Relaxed structures: Im-3m Li(110) on Pnma Sr3SiO(100)

8 cells of Li(110) on 1 of Sr3SiO(100), with [001] along [001]; the film is strained by +2.5% and +2.4% in the plane and −1.9% along its normal. The learned potential PET-MAD placed the film on the substrate, for up to three pairs of terminations. DFT then relaxed up to 6 Å on each side of the interface, with the rest of the substrate held and the rest of the film rigid, and the same atoms of each slab alone.

The interface (40 Li, 14 O, 14 Si and 42 Sr atoms), relaxed in r2SCAN+rVV10:
110
Lattice="7.1204 0 0 0 10.0566 0 0 0 50.4" pbc="T T F"
Sr 1.285 0.062 7.357
Sr 1.285 4.967 7.356
Sr 3.932 2.515 8.427
O 3.379 0.053 8.648
O 3.379 4.97 8.646
Sr 3.501 7.544 8.673
Si 0.223 7.542 8.789
Si 0.118 2.514 8.904
Sr 5.576 5.193 10.095
Sr 5.574 9.891 10.096
Sr 2.043 0.248 10.71
Sr 2.043 4.779 10.709
Si 3.635 7.543 12.062
O 7.112 0.012 12.205
Sr 6.735 2.515 12.192
O 7.113 5.014 12.204
Sr 0.329 7.543 12.176
Si 3.574 2.515 12.365
Sr 5.162 5.318 13.781
Sr 5.162 9.767 13.781
Sr 1.602 0.29 14.135
Sr 1.602 4.738 14.135
Si 7.096 7.543 15.618
O 3.56 0 15.735
Sr 3.958 2.514 15.691
O 3.56 5.028 15.735
Sr 3.163 7.543 15.779
Si 0.025 2.514 15.852
Sr 5.519 5.318 17.335
Sr 5.519 9.767 17.335
Sr 1.958 0.29 17.689
Sr 1.958 4.738 17.689
Sr 6.723 2.514 19.244
Si 3.585 7.543 19.172
O 0 0 19.289
O 0 5.028 19.289
Sr 0.398 7.543 19.333
Si 3.535 2.514 19.406
Sr 5.162 5.318 20.889
Sr 5.162 9.767 20.889
Sr 1.602 0.29 21.242
Sr 1.602 4.738 21.242
Si 7.096 7.543 22.725
O 3.56 0 22.842
Sr 3.958 2.514 22.798
O 3.56 5.028 22.842
Sr 3.163 7.543 22.887
Si 0.025 2.514 22.959
Sr 5.519 5.318 24.442
Sr 5.519 9.767 24.442
Sr 1.958 0.29 24.796
Sr 1.958 4.738 24.796
Si 3.544 7.542 26.229
Sr 6.818 2.514 26.413
O 0.014 5.042 26.382
Sr 0.367 7.543 26.388
O 0.014 10.043 26.382
Si 3.517 2.514 26.503
Sr 5.061 5.255 27.847
Sr 5.061 9.83 27.847
Sr 1.536 0.134 28.501
Sr 1.536 4.895 28.501
Si 6.921 2.514 29.83
O 3.681 5.071 29.815
Si 7.018 7.543 29.761
O 3.681 10.014 29.815
Sr 3.577 2.514 29.9
Sr 3.218 7.543 30.097
Sr 5.662 5.092 31.22
Sr 5.662 9.993 31.22
Li 0.728 2.516 32.391
Li 0.651 7.544 32.547
Li 2.637 0.002 33.444
Li 2.637 5.035 33.444
Li 4.743 2.516 33.697
Li 4.683 7.545 33.779
Li 6.671 0.045 34.329
Li 6.669 4.991 34.33
Li 2.417 2.525 35.493
Li 2.366 7.553 35.501
Li 4.387 0.01 35.995
Li 4.386 5.037 35.996
Li 6.416 2.523 36.099
Li 6.443 7.552 36.065
Li 1.169 0.024 36.369
Li 1.169 5.029 36.369
Li 2.827 0.062 38.492
Li 6.388 0.062 38.492
Li 1.047 2.576 38.492
Li 4.607 2.576 38.492
Li 2.827 5.09 38.492
Li 6.388 5.09 38.492
Li 1.047 7.604 38.492
Li 4.607 7.604 38.492
Li 1.047 0.045 40.876
Li 4.607 0.045 40.876
Li 2.827 2.56 40.876
Li 6.387 2.56 40.876
Li 1.047 5.074 40.876
Li 4.607 5.074 40.876
Li 2.827 7.588 40.876
Li 6.387 7.588 40.876
Li 2.824 0.061 43.21
Li 6.384 0.061 43.21
Li 1.044 2.575 43.21
Li 4.604 2.575 43.21
Li 2.824 5.09 43.21
Li 6.384 5.09 43.21
Li 1.044 7.604 43.21
Li 4.604 7.604 43.21

The slab of Pnma Sr3SiO(100) alone (14 O, 14 Si and 42 Sr atoms), relaxed in r2SCAN+rVV10:
70
Lattice="7.1204 0 0 0 10.0566 0 0 0 38.4" pbc="T T F"
Sr 1.285 0.062 7.271
Sr 1.285 4.967 7.27
Sr 3.932 2.515 8.341
O 3.379 0.053 8.562
O 3.379 4.97 8.56
Sr 3.501 7.544 8.587
Si 0.223 7.542 8.703
Si 0.118 2.514 8.817
Sr 5.576 5.193 10.008
Sr 5.574 9.891 10.009
Sr 2.043 0.248 10.623
Sr 2.043 4.779 10.623
Si 3.635 7.543 11.975
O 7.112 0.012 12.119
Sr 6.735 2.515 12.106
O 7.113 5.014 12.118
Sr 0.329 7.543 12.09
Si 3.574 2.515 12.279
Sr 5.162 5.318 13.695
Sr 5.162 9.767 13.695
Sr 1.602 0.29 14.049
Sr 1.602 4.738 14.049
Si 7.096 7.543 15.532
O 3.56 0 15.649
Sr 3.958 2.514 15.604
O 3.56 5.028 15.649
Sr 3.163 7.543 15.693
Si 0.025 2.514 15.766
Sr 5.519 5.318 17.249
Sr 5.519 9.767 17.249
Sr 1.958 0.29 17.602
Sr 1.958 4.738 17.602
Si 3.585 7.543 19.085
O 0 0 19.202
Sr 6.723 2.514 19.158
O 0 5.028 19.202
Sr 0.398 7.543 19.247
Si 3.535 2.514 19.319
Sr 5.162 5.318 20.802
Sr 5.162 9.767 20.802
Sr 1.602 0.29 21.156
Sr 1.602 4.738 21.156
Si 7.096 7.543 22.639
Sr 3.958 2.514 22.712
O 3.56 0 22.756
O 3.56 5.028 22.756
Sr 3.163 7.543 22.8
Si 0.025 2.514 22.873
Sr 5.519 5.318 24.356
Sr 5.519 9.767 24.356
Sr 1.958 0.29 24.709
Sr 1.958 4.738 24.709
Si 3.543 7.542 26.189
Sr 6.804 2.514 26.305
O 0.021 5.039 26.295
Sr 0.364 7.543 26.297
O 0.021 10.045 26.295
Si 3.493 2.514 26.449
Sr 5.1 5.25 27.797
Sr 5.1 9.835 27.797
Sr 1.567 0.163 28.381
Sr 1.567 4.865 28.381
Si 6.99 7.542 29.622
Si 6.897 2.514 29.688
Sr 3.624 2.514 29.784
O 3.766 5.077 29.84
O 3.766 10.008 29.841
Sr 3.231 7.542 29.935
Sr 5.846 5.074 31.154
Sr 5.846 10.009 31.155

The strained slab of Im-3m Li(110) alone (40 Li atoms), relaxed in r2SCAN+rVV10:
40
Lattice="7.1204 0 0 0 10.0566 0 0 0 23.04" pbc="T T F"
Li 2.831 0.111 6.804
Li 6.391 0.111 6.804
Li 1.051 2.625 6.804
Li 4.611 2.625 6.804
Li 2.831 5.139 6.804
Li 6.391 5.139 6.804
Li 1.051 7.653 6.804
Li 4.611 7.653 6.804
Li 1.054 0.098 9.137
Li 4.614 0.098 9.137
Li 2.834 2.612 9.137
Li 6.394 2.612 9.137
Li 1.054 5.126 9.137
Li 4.614 5.126 9.137
Li 2.834 7.64 9.137
Li 6.394 7.64 9.137
Li 2.834 0.11 11.517
Li 6.395 0.11 11.517
Li 1.054 2.624 11.517
Li 4.615 2.624 11.517
Li 2.834 5.138 11.517
Li 6.395 5.138 11.517
Li 1.054 7.652 11.517
Li 4.615 7.652 11.517
Li 1.054 0.093 13.901
Li 4.614 0.093 13.901
Li 2.834 2.608 13.901
Li 6.394 2.608 13.901
Li 1.054 5.122 13.901
Li 4.614 5.122 13.901
Li 2.834 7.636 13.901
Li 6.394 7.636 13.901
Li 2.831 0.109 16.235
Li 6.391 0.109 16.235
Li 1.051 2.623 16.235
Li 4.611 2.623 16.235
Li 2.831 5.138 16.235
Li 6.391 5.138 16.235
Li 1.051 7.652 16.235
Li 4.611 7.652 16.235
